Relaxed structures: P63/mmc Zn(0001) on P-3m1 La2O3(0001)

9 cells of Zn(0001) on 4 of La2O3(0001), with [2-1-10] along [11-20]; the film is strained by −0.4% and −0.4% in the plane and +1.4% along its normal. The learned potential PET-MAD placed the film on the substrate, for up to three pairs of terminations. DFT then relaxed up to 6 Å on each side of the interface, with the rest of the substrate held and the rest of the film rigid, and the same atoms of each slab alone.

The interface (La24O36Zn45), relaxed in r2SCAN+rVV10:
105
Lattice="7.8482 0 0 -3.9241 6.7967 0 0 0 43.2" pbc="T T F"
O -0.001 2.262 7.348
O 3.923 2.262 7.348
O -1.963 5.66 7.348
O 1.961 5.66 7.348
La 1.959 1.127 7.976
La 5.883 1.127 7.976
La -0.003 4.525 7.976
La 3.921 4.525 7.976
O 0.003 0.007 9.511
O 3.927 0.007 9.511
O -1.959 3.405 9.511
O 1.965 3.405 9.511
La -0.003 2.263 11.005
La 3.921 2.263 11.005
La -1.965 5.662 11.005
La 1.959 5.662 11.005
O 1.964 1.134 11.678
O 5.888 1.134 11.678
O 0.002 4.532 11.678
O 3.926 4.532 11.678
O 0 2.266 13.444
O 3.924 2.266 13.444
O -1.962 5.664 13.444
O 1.962 5.664 13.444
La 1.962 1.133 14.102
La 5.886 1.133 14.102
La 0 4.531 14.102
La 3.924 4.531 14.102
O 0 0 15.593
O 3.924 0 15.593
O -1.962 3.398 15.593
O 1.962 3.398 15.593
La 0 2.266 17.083
La 3.924 2.266 17.083
La -1.962 5.664 17.083
La 1.962 5.664 17.083
O 1.962 1.133 17.741
O 5.886 1.133 17.741
O 0 4.531 17.741
O 3.924 4.531 17.741
O -0.002 2.266 19.522
O 3.926 2.268 19.525
O -1.963 5.662 19.525
O 1.963 5.664 19.545
La 1.962 1.133 20.235
La 5.887 1.147 20.172
La -0.013 4.523 20.172
La 3.937 4.524 20.172
O 1.958 3.415 21.644
O 0.016 6.788 21.645
O 3.906 6.79 21.643
O -1.955 3.398 21.732
La 1.964 5.665 22.932
La -0.001 2.267 23.248
La 3.923 2.264 23.249
La -1.962 5.663 23.248
O 1.961 1.132 23.563
O 5.886 1.072 23.771
O 0.054 4.563 23.771
O 3.873 4.56 23.766
Zn 5.886 0.463 25.812
Zn 0.579 4.864 25.81
Zn 3.336 4.869 25.817
Zn 0.595 0.345 26.499
Zn 3.324 0.345 26.495
Zn 1.96 2.709 26.499
Zn -0.652 2.641 26.63
Zn 4.572 2.64 26.622
Zn -1.963 4.914 26.622
Zn 1.963 1.131 28.741
Zn 4.591 1.108 28.844
Zn 7.182 1.11 28.846
Zn 0.667 3.419 28.846
Zn 3.255 3.422 28.835
Zn -0.627 5.663 28.844
Zn 4.548 5.662 28.835
Zn 5.884 3.398 28.876
Zn 1.964 5.661 28.88
Zn 0.65 0.379 31.157
Zn 3.267 0.379 31.157
Zn 5.883 0.379 31.157
Zn -0.658 2.645 31.157
Zn 1.959 2.645 31.157
Zn 4.574 2.645 31.157
Zn -1.966 4.91 31.157
Zn 0.65 4.91 31.157
Zn 3.267 4.91 31.157
Zn 1.952 1.134 33.467
Zn 4.568 1.134 33.467
Zn 7.184 1.134 33.467
Zn 0.644 3.399 33.467
Zn 3.26 3.399 33.467
Zn 5.876 3.399 33.467
Zn -0.665 5.665 33.467
Zn 1.952 5.665 33.467
Zn 4.568 5.665 33.467
Zn 0.64 0.378 35.865
Zn 3.256 0.378 35.865
Zn 5.872 0.378 35.865
Zn -0.668 2.644 35.865
Zn 1.948 2.644 35.865
Zn 4.564 2.644 35.865
Zn -1.976 4.91 35.865
Zn 0.64 4.91 35.865
Zn 3.256 4.91 35.865

The strained slab of P63/mmc Zn(0001) alone (Zn45), relaxed in r2SCAN+rVV10:
45
Lattice="7.8482 0 0 -3.9241 6.7967 0 0 0 23.04" pbc="T T F"
Zn 0.652 0.369 6.825
Zn 3.267 0.37 6.827
Zn 5.883 0.368 6.824
Zn -0.658 2.635 6.822
Zn 1.96 2.635 6.819
Zn 4.575 2.634 6.82
Zn -1.965 4.899 6.819
Zn 0.651 4.9 6.825
Zn 3.267 4.9 6.828
Zn 1.962 1.124 9.214
Zn 4.579 1.124 9.212
Zn 7.195 1.123 9.212
Zn 0.655 3.389 9.216
Zn 3.269 3.388 9.213
Zn 5.886 3.388 9.215
Zn -0.655 5.654 9.211
Zn 1.962 5.655 9.213
Zn 4.579 5.656 9.209
Zn 0.659 0.369 11.513
Zn 3.275 0.369 11.513
Zn 5.891 0.369 11.513
Zn -0.649 2.635 11.513
Zn 1.967 2.635 11.513
Zn 4.583 2.635 11.513
Zn -1.957 4.9 11.513
Zn 0.659 4.9 11.513
Zn 3.275 4.9 11.513
Zn 1.96 1.124 13.823
Zn 4.576 1.124 13.823
Zn 7.192 1.124 13.823
Zn 0.652 3.389 13.823
Zn 3.268 3.389 13.823
Zn 5.884 3.389 13.823
Zn -0.656 5.655 13.823
Zn 1.96 5.655 13.823
Zn 4.576 5.655 13.823
Zn 0.649 0.368 16.221
Zn 3.265 0.368 16.221
Zn 5.881 0.368 16.221
Zn -0.659 2.634 16.221
Zn 1.957 2.634 16.221
Zn 4.573 2.634 16.221
Zn -1.967 4.9 16.221
Zn 0.649 4.9 16.221
Zn 3.265 4.9 16.221
